Relaxed point defects in TaOsIr2 (Cmcm)

Each is one defect in a periodic cell, named by the atoms that it adds and removes. Nearby atoms may have rearranged, and its site needn't be the most stable one. Unless it was free, the lattice is the bulk crystal's, which may come from another functional.

One Ta vacancy (Ir24Os12Ta11), relaxed in r2SCAN:
47
Lattice="-5.525 0 -8.9063 2.7625 -4.8216 -8.9063 -5.525 0 17.8126" pbc="T T T"
Ir -1.426 -4.001 -12.261
Ir -4.126 -4.02 -12.247
Os -2.778 -3.237 -10.014
Ir -4.161 -4.022 -7.792
Ir -1.437 -4.007 -7.794
Os -5.54 -1.561 -7.792
Ta -2.771 -1.621 -7.786
Ta -5.534 -3.187 -5.55
Os -2.774 -3.238 -5.566
Ta -0.015 -3.219 -5.56
Ir -4.176 -0.789 -5.583
Os -0.005 -1.57 -3.358
Ir -6.956 -4.013 -3.337
Ir -4.129 -4.019 -3.345
Ir -1.415 -4.015 -3.33
Os -5.538 -1.565 -3.331
Ta -2.768 -1.605 -3.341
Ta -5.521 -3.196 -1.127
Os -2.769 -3.239 -1.113
Ta -0.013 -3.185 -1.129
Ir -6.921 -0.808 -1.093
Ir -4.172 -0.796 -1.117
Ir -1.349 -0.768 -1.104
Ir -6.988 -3.998 1.114
Ir -4.136 -4.007 1.112
Ir -1.417 -4.027 1.109
Ir -8.305 -1.62 1.115
Os -5.545 -1.562 1.11
Ta -2.74 -1.583 1.103
Os -8.32 -3.224 3.298
Ta -5.523 -3.198 3.347
Os -2.769 -3.238 3.331
Ir -6.915 -0.813 3.325
Ir -4.171 -0.8 3.325
Ir -1.351 -0.766 3.32
Ta -2.767 -1.614 5.514
Ir -4.126 -4.01 5.571
Ta -8.295 -1.616 5.616
Os -5.531 -1.568 5.573
Ta -5.536 -3.223 7.787
Os -2.79 -3.225 7.832
Ir -9.701 -0.789 7.814
Ir -6.879 -0.81 7.805
Ir -4.139 -0.829 7.82
Os -5.504 -1.574 10.02
Ir -6.88 -0.804 12.234
Ir -4.138 -0.823 12.232

One Os vacancy (Ir24Os11Ta12), relaxed in r2SCAN:
47
Lattice="-5.525 0 -8.9063 2.7625 -4.8216 -8.9063 -5.525 0 17.8126" pbc="T T T"
Ir -4.129 -4.012 -12.227
Ir -1.406 -4.012 -12.234
Os -2.779 -3.234 -10.017
Ir -4.116 -4.04 -7.79
Ir -1.411 -4.007 -7.792
Ir 1.413 -4.021 -7.795
Ta -2.783 -1.588 -7.793
Ta -5.526 -3.175 -5.586
Os -2.781 -3.233 -5.577
Ta -0.006 -3.21 -5.566
Ir -4.173 -0.803 -5.557
Ir -6.921 -4.012 -3.359
Ir -4.124 -4.009 -3.345
Ir -1.401 -4.009 -3.335
Os -5.52 -1.587 -3.334
Ta -2.762 -1.607 -3.34
Os -0.005 -1.587 -3.346
Ta -5.519 -3.21 -1.114
Os -2.744 -3.233 -1.103
Ta 0.001 -3.175 -1.094
Ir -6.889 -0.815 -1.115
Ir -4.176 -0.81 -1.111
Ir -1.352 -0.803 -1.123
Ir -6.938 -4.021 1.115
Ir -4.114 -4.007 1.112
Ir -1.409 -4.04 1.11
Ta -8.287 -1.61 1.113
Os -5.514 -1.59 1.115
Ta -2.742 -1.588 1.113
Os -8.289 -3.256 3.333
Ta -5.522 -3.209 3.334
Os -2.746 -3.234 3.337
Ir -6.889 -0.814 3.348
Ir -4.176 -0.809 3.345
Ir -1.352 -0.803 3.347
Ir -4.119 -4.012 5.554
Ta -8.293 -1.613 5.574
Os -5.525 -1.583 5.566
Ta -2.757 -1.613 5.558
Os -2.761 -3.256 7.799
Ta -5.528 -3.209 7.799
Ir -9.698 -0.803 7.786
Ir -6.874 -0.809 7.788
Ir -4.161 -0.814 7.784
Os -5.535 -1.59 10.018
Ir -6.874 -0.81 12.244
Ir -4.161 -0.815 12.248

One Ir vacancy (Ir23Os12Ta12), relaxed in r2SCAN:
47
Lattice="-5.525 0 -8.9063 2.7625 -4.8216 -8.9063 -5.525 0 17.8126" pbc="T T T"
Ir -4.11 -4.004 -12.246
Ir -1.404 -4.011 -12.238
Os -2.761 -3.238 -10.019
Ir -4.108 -4.01 -7.791
Ir -1.405 -4.011 -7.791
Ir 1.446 -4.009 -7.793
Os -5.519 -1.562 -7.796
Ta -2.788 -1.594 -7.794
Ta -5.523 -3.212 -5.567
Os -2.761 -3.24 -5.56
Ta -0.004 -3.205 -5.566
Ir -4.185 -0.782 -5.578
Ir -6.928 -4.015 -3.347
Ir -4.122 -4.006 -3.34
Ir -1.406 -4.01 -3.339
Os -5.518 -1.584 -3.332
Ta -2.764 -1.603 -3.342
Os 0.006 -1.577 -3.344
Ta -5.536 -3.223 -1.104
Os -2.768 -3.235 -1.116
Ta 0.003 -3.212 -1.114
Ir -6.879 -0.816 -1.121
Ir -4.172 -0.809 -1.113
Ir -1.355 -0.806 -1.107
Ir -4.096 -4.006 1.113
Ir -1.384 -4.008 1.113
Ta -8.294 -1.633 1.112
Os -5.518 -1.582 1.116
Ta -2.77 -1.613 1.116
Os -8.286 -3.266 3.332
Ta -5.537 -3.224 3.329
Os -2.765 -3.233 3.339
Ir -6.881 -0.819 3.338
Ir -4.172 -0.812 3.347
Ir -1.353 -0.806 3.331
Ir -4.115 -4.001 5.566
Ta -8.287 -1.608 5.565
Os -5.524 -1.586 5.564
Ta -2.758 -1.612 5.572
Os -2.76 -3.264 7.801
Ta -5.53 -3.204 7.797
Ir -9.709 -0.781 7.807
Ir -6.891 -0.799 7.8
Ir -4.174 -0.803 7.791
Os -5.527 -1.575 10.019
Ir -6.89 -0.799 12.25
Ir -4.172 -0.802 12.243
